Relaxed structures from a DFT study of a Si dangling bond (backed by three Si) near the interface of Al2O3 on Si(001)

They can include metastable forms and reference structures, such as a clean host or a free molecule. Learned potentials proposed many of the starting structures, and made any amorphous part.

A periodic cell (Al54H3O93Si104, charge -1), relaxed in r2SCAN:
254
Lattice="10.8885 0 0 0 10.8885 0 0.0498 0.3116 31.9149" pbc="T T T"
O 1.445 4.244 0.048
O 4.041 7.105 0.105
Si 8.371 2.586 0.547
Si 0.233 5.298 0.529
Si 5.11 5.928 0.526
Si 6.011 10.434 0.496
Si 7.747 8.77 0.641
Si 10.704 0.452 0.675
Si 2.564 3.194 0.692
Si 3.045 8.264 0.711
Si 6.875 1.343 1.843
Si 1.387 6.968 1.804
Si 6.813 6.979 1.838
Si 9.567 4.17 1.88
Si 9.507 9.707 1.881
Si 1.439 1.556 1.959
Si 4.114 4.346 1.976
Si 4.317 9.685 2
Si 2.854 0.166 3.237
Si 5.528 2.85 3.153
Si 8.214 5.601 3.168
Si 0.048 8.325 3.176
Si 0.018 2.865 3.326
Si 2.72 5.669 3.309
Si 8.222 0.147 3.351
Si 5.554 8.277 3.374
Si 4.171 1.549 4.603
Si 6.87 4.226 4.551
Si 1.398 4.258 4.646
Si 9.573 6.968 4.566
Si 1.434 9.683 4.557
Si 9.582 1.509 4.691
Si 4.121 6.966 4.677
Si 6.897 9.651 4.709
Si 0.094 0.137 5.974
Si 5.51 0.17 5.995
Si 2.79 2.889 5.972
Si 8.212 2.902 5.988
Si 0.04 5.626 5.978
Si 5.51 5.572 5.959
Si 2.768 8.348 5.989
Si 8.265 8.296 6.021
Si 1.439 1.513 7.343
Si 4.154 4.236 7.336
Si 9.582 4.257 7.35
Si 6.87 6.933 7.346
Si 6.872 1.529 7.364
Si 1.419 6.976 7.35
Si 4.136 9.695 7.352
Si 9.632 9.677 7.351
Si 2.786 0.156 8.724
Si 8.265 0.158 8.7
Si 0.061 2.876 8.698
Si 5.502 2.892 8.711
Si 2.801 5.604 8.693
Si 8.235 5.601 8.727
Si 0.082 8.335 8.727
Si 5.511 8.32 8.697
Si 1.433 4.241 10.048
Si 4.156 1.519 10.063
Si 9.602 1.518 10.1
Si 6.877 4.235 10.08
Si 4.161 6.954 10.077
Si 9.599 6.987 10.072
Si 1.423 9.693 10.105
Si 6.9 9.679 10.051
Si 5.572 0.188 11.392
Si 2.768 2.852 11.408
Si 0.075 5.619 11.397
Si 5.562 5.62 11.449
Si 2.795 8.315 11.431
Si 0.062 0.156 11.493
Si 8.212 2.869 11.456
Si 8.246 8.335 11.454
Si 4.193 4.184 12.705
Si 9.579 4.282 12.741
Si 4.218 9.704 12.691
Si 1.43 1.529 12.846
Si 1.413 6.959 12.794
Si 6.89 1.493 12.874
Si 6.935 6.972 12.86
Si 9.554 9.698 12.874
Si 2.849 5.536 14.007
Si 10.861 2.919 14.118
Si 5.559 8.424 14.107
Si 2.885 11.004 14.088
Si 5.487 2.869 14.181
Si 8.305 5.58 14.234
Si 0.032 8.308 14.192
Si 8.224 0.168 14.336
Si 4.183 6.972 15.269
Si 1.472 4.212 15.355
Si 1.457 9.727 15.406
Si 6.879 4.189 15.547
Si 4.12 1.502 15.572
Si 9.63 1.597 15.657
Si 9.622 6.96 15.689
Si 6.791 9.687 15.721
Si 2.167 2.314 16.568
Si 5.716 5.889 16.649
Si 2.692 8.153 16.602
Si 0.572 0.562 16.677
Si 0.545 5.821 16.749
Si 7.982 8.098 17.032
Si 5.606 0.439 17.082
Si 8.005 2.704 17.055
O 1.599 7.03 17.154
O 6.862 6.903 17.31
O 6.978 1.382 17.518
H 4.92 5.338 17.763
O 3.615 8.716 17.794
O 2.232 2.524 18.214
O 0.435 5.065 18.198
O 8.515 8.747 18.407
O 8.293 3.342 18.491
O 5.199 0.369 18.723
Al 1.528 0.799 19.082
Al 1.076 3.627 19.215
O 1.514 9.963 19.31
Al 7.009 0.881 19.409
Al 3.684 8.28 19.459
O 8.772 0.606 19.603
O 0.341 2.054 19.645
O 2.478 4.71 19.638
O 5.398 7.609 19.627
O 5.409 4.69 19.835
Al 1.141 6.04 19.759
O 7.905 5.604 19.863
Al 8.644 9.635 19.934
Al 6.244 6.154 20.04
O 2.235 7.455 20.035
Al 7.622 3.769 20.143
O 10.674 7.2 20.107
O 6.567 2.293 20.313
O 6.91 10.164 20.331
Al 4.372 0.225 20.375
O 2.824 1.054 20.406
Al 0.842 8.758 20.369
Al 9.841 1.605 20.598
Al 3.891 4.422 20.574
O 0.235 4.668 20.554
Al 9.109 6.615 20.702
O 4.26 9.417 20.692
O 10.158 9.62 20.818
Al 5.989 8.736 20.953
O 8.071 8.093 21.083
O 9.059 3.121 21.171
O 4.087 3.007 21.61
O 6.115 6.582 21.799
O 5.199 0.721 21.889
O 10.591 0.933 22.039
Al 2.728 1.885 21.968
Al 5.817 2.487 22.047
O 3.416 5.475 22.027
O 6.91 4.04 22.06
Al 10.424 4.408 22.129
O 1.362 9.195 22.128
O 9.072 5.678 22.24
O 1.478 3.118 22.367
Al 10.638 10.037 22.511
O 6.191 9.124 22.727
Al 4.658 6.454 22.755
O 7.336 1.655 22.907
Al 8.198 8.432 22.873
Al 6.644 10.919 22.877
Al 8.302 3.101 22.967
Al 2.163 4.631 22.968
O 0.709 5.594 23.044
Al 7.215 5.565 23.089
O 9.984 8.3 23.189
O 2.149 0.896 23.301
O 3.976 7.948 23.263
O 8.324 10.202 23.255
Al 2.418 8.74 23.405
Al 0.401 1.808 23.501
O 10.044 3.163 23.46
Al 10.892 6.977 23.931
O 5.272 2.732 23.956
O 5.481 5.575 24.01
O 7.648 7.144 23.956
O 10.737 10.814 24.243
O 7.931 4.337 24.314
Al 4.972 9.17 24.262
O 2.97 4.13 24.438
O 5.715 10.82 24.481
O 1.459 7.813 24.575
Al 4.739 4.202 24.699
O 3.183 9.746 24.712
Al 9.119 10.471 24.828
Al 2.128 0.432 25.053
Al 5.061 1.417 25.066
O 1.023 2.045 25.291
O 10.25 6.147 25.352
Al 8.862 5.057 25.582
Al 7.393 7.675 25.634
O 5.706 8.295 25.646
O 3.431 1.556 25.675
O 8.551 9.037 25.711
Al 2.311 3.133 25.838
O 8.549 0.6 26.184
Al 1.994 8.437 26.186
O 7.724 6.103 26.446
O 1.427 10.216 26.425
O 4.499 4.34 26.482
O 5.861 2.003 26.552
O 1.845 4.89 26.593
O 9.862 4.223 26.81
O 3.465 7.437 26.754
Al 0.272 5.747 26.907
Al 3.403 5.702 27.053
Al 7.344 1.367 27.166
O 0.792 7.521 27.18
Al 5.186 8.115 27.416
Al 8.224 9.751 27.365
O 2.747 2.873 27.712
Al 4.729 2.862 27.672
O 7.236 8.294 27.693
Al 0.405 10.865 27.728
Al 9.661 2.977 27.987
O 9.934 9.728 27.965
O 7.95 2.646 28.168
Al 7.61 6.594 28.169
O 7.047 10.89 28.217
O 10.611 1.522 28.326
O 5.646 6.538 28.255
O 4.675 9.423 28.389
O 9.424 6.903 28.547
Al 10.642 8.136 28.485
O 0.499 5.238 28.681
O 4.433 1.353 28.782
Al 1.897 4.201 28.801
O 3.317 5.274 28.835
Al 2.702 1.544 28.941
O 1.795 10.944 28.922
O 5.6 3.773 28.955
Al 5.453 10.752 29.122
O 7.953 5.225 29.29
Al 4.998 5.396 29.411
Al 7.284 3.635 29.528
Al 9.805 5.414 29.618
O 9.892 3.515 29.676
O 1.64 2.711 29.862
O 0.57 8.583 29.888
Al 10.854 2.085 30.168
Al 1.407 9.948 30.368
O 5.713 10.917 30.841
O 0.405 0.442 31.025
O 5.525 5.563 31.027
O 7.536 3.166 31.154
O 10.286 6.012 31.172
H 8.213 8.709 31.169
H 3.418 2.88 31.519
O 2.628 9.627 31.495
O 9.792 1.996 31.88

A periodic cell (Al54H3O93Si104, net moment 1 μB), relaxed in r2SCAN:
254
Lattice="10.8885 0 0 0 10.8885 0 0.0498 0.3116 31.9149" pbc="T T T"
O 1.453 4.24 0.035
O 4.036 7.09 0.106
Si 8.371 2.578 0.544
Si 0.239 5.292 0.523
Si 5.108 5.917 0.527
Si 6.007 10.426 0.488
Si 7.739 8.758 0.636
Si 10.699 0.437 0.673
Si 2.565 3.184 0.692
Si 3.043 8.252 0.712
Si 6.87 1.333 1.837
Si 1.386 6.957 1.807
Si 6.808 6.969 1.837
Si 9.568 4.161 1.873
Si 9.498 9.693 1.877
Si 1.434 1.545 1.954
Si 4.109 4.336 1.978
Si 4.315 9.675 1.997
Si 2.846 0.152 3.232
Si 5.52 2.835 3.15
Si 8.209 5.586 3.162
Si 0.038 8.31 3.172
Si 8.212 0.132 3.345
Si 0.012 2.851 3.321
Si 2.713 5.655 3.31
Si 5.546 8.264 3.371
Si 6.862 4.211 4.545
Si 4.162 1.533 4.599
Si 1.39 4.242 4.644
Si 9.564 6.952 4.563
Si 1.423 9.668 4.552
Si 9.573 1.493 4.684
Si 4.112 6.953 4.675
Si 6.887 9.637 4.706
Si 0.079 0.118 5.969
Si 5.497 0.153 5.99
Si 2.778 2.87 5.97
Si 8.2 2.884 5.981
Si 0.028 5.607 5.974
Si 5.499 5.554 5.953
Si 2.755 8.332 5.983
Si 8.252 8.277 6.016
Si 1.424 1.492 7.338
Si 4.143 4.219 7.332
Si 9.568 4.238 7.344
Si 6.856 6.914 7.341
Si 1.407 6.959 7.344
Si 4.121 9.677 7.347
Si 9.617 9.657 7.348
Si 6.859 1.512 7.357
Si 2.768 0.133 8.718
Si 8.246 0.137 8.695
Si 0.044 2.855 8.691
Si 5.49 2.874 8.707
Si 2.787 5.585 8.686
Si 8.218 5.58 8.722
Si 0.066 8.312 8.722
Si 5.493 8.298 8.69
Si 1.415 4.221 10.037
Si 6.878 9.657 10.044
Si 4.136 1.5 10.05
Si 9.583 1.496 10.093
Si 6.863 4.216 10.079
Si 4.146 6.932 10.073
Si 9.58 6.964 10.067
Si 1.407 9.666 10.101
Si 5.54 0.165 11.381
Si 2.753 2.837 11.395
Si 0.056 5.591 11.391
Si 5.545 5.6 11.447
Si 2.773 8.284 11.431
Si 8.222 8.31 11.446
Si 0.041 0.131 11.483
Si 8.193 2.843 11.454
Si 4.172 4.165 12.701
Si 9.56 4.258 12.742
Si 4.196 9.674 12.688
Si 1.415 1.506 12.822
Si 1.393 6.922 12.795
Si 6.854 1.468 12.858
Si 6.915 6.951 12.86
Si 9.53 9.673 12.861
Si 2.834 5.507 14.019
Si 10.862 2.896 14.108
Si 5.54 8.403 14.111
Si 2.863 10.988 14.076
Si 5.462 2.849 14.173
Si 8.285 5.558 14.235
Si 10.882 8.267 14.175
Si 8.173 11.018 14.309
Si 4.164 6.954 15.274
Si 1.457 4.183 15.382
Si 1.446 9.659 15.378
Si 6.844 4.176 15.539
Si 4.111 1.467 15.57
Si 9.529 1.605 15.604
Si 9.6 6.936 15.692
Si 6.768 9.664 15.731
Si 0.537 0.592 16.452
Si 2.193 2.296 16.602
Si 2.685 8.128 16.62
Si 5.698 5.876 16.651
Si 0.523 5.806 16.757
Si 7.969 8.082 17.039
Si 5.59 0.417 17.1
Si 7.958 2.713 17.058
O 1.582 7.012 17.169
O 6.857 6.877 17.305
O 6.957 1.376 17.521
H 4.897 5.328 17.763
O 3.589 8.739 17.801
O 0.416 5.048 18.204
O 2.253 2.416 18.262
O 8.507 8.74 18.407
O 8.278 3.348 18.484
O 5.182 0.368 18.737
Al 1.609 0.882 19.236
Al 1.068 3.652 19.237
O 1.372 10.074 19.188
Al 7.012 0.886 19.414
Al 3.752 8.253 19.447
O 8.774 0.61 19.593
O 0.323 2.069 19.611
O 2.503 4.716 19.585
O 5.447 7.618 19.581
Al 1.16 6.071 19.745
O 5.426 4.697 19.822
O 7.927 5.616 19.858
Al 8.636 9.641 19.931
Al 6.266 6.157 20.021
O 2.238 7.512 19.982
Al 7.626 3.78 20.149
O 10.685 7.221 20.079
O 6.576 2.295 20.319
Al 0.835 8.811 20.318
O 6.9 10.166 20.326
Al 4.429 11.082 20.419
O 2.867 1.012 20.499
Al 9.836 1.609 20.598
Al 3.905 4.432 20.561
O 0.284 4.691 20.572
Al 9.123 6.637 20.698
O 4.282 9.385 20.702
O 10.152 9.629 20.81
Al 6.033 8.697 20.979
O 8.074 8.108 21.088
O 9.073 3.134 21.156
O 4.124 3.025 21.599
O 6.103 6.63 21.772
O 5.216 0.729 21.923
O 10.636 0.943 22.01
Al 2.803 1.897 22.04
O 6.929 4.061 22.049
O 3.414 5.496 21.995
Al 5.843 2.5 22.059
Al 10.44 4.436 22.138
O 1.385 9.234 22.081
O 9.088 5.695 22.229
O 1.524 3.116 22.359
Al 10.647 10.047 22.502
Al 4.654 6.471 22.746
O 6.217 9.138 22.743
O 7.362 1.67 22.903
Al 8.217 8.448 22.888
Al 6.667 10.93 22.903
Al 8.327 3.116 22.966
Al 2.177 4.643 22.963
O 0.724 5.604 23.051
Al 7.229 5.578 23.094
O 10.006 8.31 23.174
O 8.354 10.223 23.243
O 2.181 0.894 23.329
O 3.981 7.967 23.254
O 10.071 3.168 23.44
Al 2.428 8.783 23.387
Al 0.427 1.806 23.502
Al 10.909 6.993 23.939
O 5.29 2.736 23.954
O 5.493 5.575 23.978
O 7.662 7.151 23.954
O 10.745 10.841 24.223
O 7.955 4.348 24.303
Al 4.985 9.18 24.273
O 2.996 4.13 24.416
O 5.739 10.831 24.499
O 1.468 7.852 24.555
Al 4.756 4.21 24.7
O 3.206 9.762 24.715
Al 9.135 10.495 24.828
Al 2.16 0.454 25.084
Al 5.085 1.43 25.083
O 1.048 2.062 25.288
O 10.256 6.161 25.35
Al 8.875 5.063 25.587
Al 7.406 7.683 25.643
O 5.716 8.291 25.641
O 3.458 1.583 25.699
O 8.558 9.056 25.691
Al 2.319 3.169 25.846
O 8.566 0.62 26.18
Al 2.009 8.448 26.179
O 7.725 6.099 26.439
O 1.439 10.23 26.422
O 4.497 4.349 26.477
O 1.854 4.92 26.536
O 5.887 2.029 26.554
O 3.476 7.443 26.748
O 9.877 4.227 26.807
Al 0.287 5.75 26.905
Al 3.393 5.709 27.054
Al 7.364 1.38 27.172
O 0.808 7.528 27.167
Al 5.19 8.114 27.411
Al 8.235 9.759 27.357
O 2.737 2.9 27.729
Al 4.733 2.871 27.67
O 7.26 8.293 27.672
Al 0.416 10.867 27.734
Al 9.681 2.984 27.992
O 9.944 9.728 27.951
O 7.97 2.655 28.176
Al 7.623 6.592 28.166
O 7.058 10.894 28.208
O 10.624 1.524 28.33
O 5.662 6.549 28.259
O 4.688 9.431 28.372
O 9.447 6.889 28.521
Al 10.652 8.136 28.471
O 0.525 5.232 28.674
O 4.438 1.359 28.766
O 3.322 5.285 28.838
Al 2.708 1.546 28.941
O 5.607 3.782 28.949
Al 1.913 4.198 28.872
O 1.806 10.942 28.923
Al 5.46 10.758 29.113
O 7.968 5.23 29.292
Al 5.007 5.405 29.41
Al 7.289 3.643 29.528
Al 9.822 5.414 29.614
O 9.915 3.519 29.68
O 1.653 2.695 29.891
O 0.577 8.581 29.875
Al 10.857 2.077 30.176
Al 1.412 9.942 30.367
O 5.71 10.917 30.834
O 0.402 0.429 31.024
O 5.529 5.554 31.029
O 7.54 3.162 31.151
O 10.3 6.016 31.165
H 8.208 8.691 31.166
H 3.431 2.872 31.527
O 2.628 9.615 31.498
O 9.79 1.984 31.878

A periodic cell (Al54H3O93Si104, charge +1), relaxed in r2SCAN:
254
Lattice="10.8885 0 0 0 10.8885 0 0.0498 0.3116 31.9149" pbc="T T T"
O 1.465 4.235 0.031
O 4.042 7.08 0.108
Si 8.377 2.569 0.545
Si 0.249 5.284 0.523
Si 5.115 5.909 0.528
Si 6.013 10.417 0.485
Si 7.745 8.748 0.63
Si 10.705 0.426 0.672
Si 2.574 3.175 0.689
Si 3.049 8.243 0.71
Si 6.877 1.322 1.837
Si 1.394 6.947 1.807
Si 6.816 6.958 1.835
Si 9.579 4.149 1.873
Si 9.503 9.68 1.874
Si 1.442 1.535 1.951
Si 4.117 4.325 1.978
Si 4.323 9.665 1.995
Si 5.527 2.823 3.147
Si 2.854 0.141 3.228
Si 8.219 5.575 3.158
Si 0.044 8.299 3.169
Si 8.22 0.12 3.342
Si 0.022 2.838 3.321
Si 2.723 5.644 3.309
Si 5.555 8.254 3.369
Si 6.872 4.198 4.54
Si 1.432 9.657 4.546
Si 4.17 1.521 4.595
Si 1.401 4.23 4.642
Si 9.573 6.939 4.559
Si 9.583 1.478 4.682
Si 4.122 6.941 4.672
Si 6.897 9.625 4.704
Si 5.51 5.54 5.948
Si 0.088 0.101 5.968
Si 5.506 0.141 5.986
Si 2.789 2.857 5.967
Si 8.21 2.871 5.976
Si 0.038 5.596 5.971
Si 2.763 8.321 5.978
Si 8.262 8.263 6.012
Si 1.433 1.478 7.331
Si 4.157 4.204 7.329
Si 9.578 4.224 7.337
Si 1.419 6.945 7.339
Si 6.866 6.9 7.336
Si 9.629 9.633 7.349
Si 4.131 9.665 7.34
Si 6.872 1.497 7.351
Si 2.775 0.12 8.71
Si 8.257 0.118 8.686
Si 0.053 2.84 8.683
Si 5.506 2.858 8.704
Si 2.799 5.572 8.678
Si 8.229 5.564 8.715
Si 0.076 8.286 8.728
Si 5.501 8.283 8.682
Si 4.145 1.486 10.039
Si 1.424 4.21 10.024
Si 6.887 9.641 10.032
Si 9.593 1.48 10.082
Si 6.875 4.207 10.077
Si 4.155 6.918 10.066
Si 9.584 6.934 10.075
Si 1.417 9.653 10.094
Si 5.546 0.147 11.364
Si 2.771 2.839 11.379
Si 0.064 5.55 11.404
Si 5.558 5.589 11.444
Si 2.778 8.266 11.421
Si 8.225 8.292 11.441
Si 0.045 0.115 11.475
Si 8.202 2.816 11.45
Si 4.186 4.158 12.7
Si 4.229 9.633 12.669
Si 1.463 1.473 12.79
Si 6.851 1.45 12.842
Si 9.573 4.197 12.761
Si 1.399 6.904 12.784
Si 6.941 6.919 12.862
Si 9.534 9.659 12.851
Si 2.85 5.511 14.013
Si 2.915 10.972 14.038
Si 5.565 8.383 14.113
Si 0.039 2.838 14.152
Si 5.471 2.835 14.165
Si 8.306 5.526 14.248
Si 10.872 8.238 14.156
Si 8.153 10.989 14.294
Si 4.152 6.976 15.273
Si 1.442 9.662 15.313
Si 1.472 4.221 15.395
Si 6.816 4.19 15.539
Si 4.117 1.459 15.559
Si 9.419 1.616 15.617
Si 9.587 6.94 15.695
Si 6.753 9.668 15.744
Si 0.548 0.713 16.13
Si 2.229 2.346 16.595
Si 2.678 8.157 16.626
Si 5.674 5.895 16.657
Si 0.507 5.835 16.761
Si 7.96 8.089 17.046
Si 5.568 0.422 17.124
Si 7.892 2.753 17.091
O 1.56 7.055 17.145
O 6.854 6.876 17.293
O 6.929 1.394 17.532
H 4.888 5.332 17.771
O 3.574 8.777 17.8
O 2.22 2.34 18.248
O 0.416 5.069 18.2
O 8.505 8.745 18.407
O 8.264 3.375 18.499
O 5.159 0.377 18.753
O 1.309 10.118 19.128
Al 1.606 0.899 19.317
Al 1.023 3.669 19.257
Al 6.997 0.889 19.442
Al 3.762 8.257 19.443
O 8.756 0.618 19.597
O 0.297 2.078 19.607
O 2.481 4.692 19.586
O 5.452 7.631 19.552
O 5.403 4.713 19.82
Al 1.149 6.086 19.76
O 7.915 5.628 19.869
O 2.228 7.532 19.946
Al 8.621 9.642 19.939
Al 6.252 6.166 20.021
O 10.677 7.238 20.078
Al 7.618 3.795 20.181
O 6.565 2.309 20.327
Al 0.819 8.837 20.297
O 6.882 10.161 20.321
O 2.863 1.005 20.545
Al 4.429 11.075 20.452
Al 9.817 1.61 20.613
Al 3.89 4.436 20.571
O 0.247 4.713 20.567
Al 9.12 6.642 20.712
O 4.275 9.376 20.711
O 10.144 9.647 20.804
Al 6.032 8.68 20.998
O 8.073 8.118 21.095
O 9.067 3.139 21.167
O 4.122 3.033 21.608
O 6.078 6.672 21.759
O 5.222 0.734 21.938
O 10.647 0.95 22.005
O 3.4 5.513 21.987
Al 2.796 1.926 22.07
Al 5.839 2.509 22.078
O 6.923 4.077 22.05
O 1.385 9.253 22.061
Al 10.444 4.439 22.155
O 9.084 5.696 22.238
O 1.514 3.148 22.338
Al 10.638 10.053 22.503
Al 4.641 6.484 22.749
O 6.218 9.15 22.753
O 7.363 1.681 22.905
Al 8.214 8.459 22.901
Al 6.669 10.939 22.922
Al 8.326 3.126 22.981
Al 2.173 4.66 22.973
O 0.721 5.621 23.05
Al 7.228 5.586 23.11
O 10.005 8.319 23.169
O 8.359 10.236 23.238
O 2.168 0.922 23.346
O 3.973 7.979 23.259
Al 2.425 8.806 23.382
Al 0.413 1.795 23.528
O 10.071 3.167 23.451
Al 10.906 7.006 23.949
O 5.291 2.741 23.958
O 5.489 5.575 23.964
O 7.655 7.158 23.959
O 10.735 10.858 24.22
O 7.952 4.354 24.31
Al 4.98 9.191 24.282
O 2.997 4.126 24.409
O 5.749 10.841 24.515
O 1.463 7.878 24.553
Al 4.754 4.217 24.705
O 3.213 9.792 24.696
Al 9.129 10.51 24.834
Al 2.173 0.467 25.101
Al 5.091 1.439 25.097
O 1.047 2.068 25.306
O 10.251 6.165 25.351
Al 8.873 5.067 25.598
O 5.708 8.293 25.643
O 3.464 1.598 25.712
Al 7.4 7.69 25.655
O 8.551 9.067 25.685
Al 2.316 3.184 25.858
O 8.567 0.634 26.182
Al 1.998 8.447 26.189
O 7.719 6.101 26.442
O 1.441 10.232 26.421
O 4.489 4.358 26.479
O 1.851 4.935 26.517
O 5.893 2.045 26.561
O 9.877 4.23 26.812
O 3.468 7.449 26.751
Al 0.285 5.748 26.91
Al 3.382 5.715 27.061
Al 7.366 1.389 27.181
O 0.799 7.527 27.168
Al 5.182 8.117 27.414
Al 8.234 9.764 27.359
O 2.731 2.914 27.741
Al 4.729 2.878 27.674
O 7.263 8.293 27.665
Al 0.417 10.868 27.737
O 9.944 9.729 27.947
Al 9.684 2.986 28
O 7.973 2.658 28.188
Al 7.621 6.593 28.171
O 7.057 10.896 28.207
O 10.625 1.524 28.336
O 5.661 6.556 28.265
O 4.685 9.436 28.373
O 9.446 6.887 28.524
Al 10.647 8.137 28.474
O 0.529 5.229 28.676
O 4.437 1.363 28.765
O 3.318 5.292 28.846
Al 2.707 1.547 28.943
Al 1.915 4.199 28.908
O 1.81 10.941 28.922
O 5.606 3.788 28.951
Al 5.459 10.762 29.113
O 7.968 5.231 29.298
Al 5.006 5.41 29.413
Al 7.285 3.646 29.536
Al 9.823 5.413 29.619
O 9.922 3.519 29.689
O 1.656 2.687 29.907
O 0.579 8.579 29.873
Al 10.857 2.07 30.18
Al 1.419 9.937 30.366
O 5.712 10.916 30.834
O 0.406 0.42 31.025
O 5.537 5.547 31.031
O 7.543 3.16 31.157
O 10.308 6.014 31.169
H 8.215 8.678 31.162
H 3.445 2.865 31.528
O 2.632 9.607 31.499
O 9.793 1.974 31.88
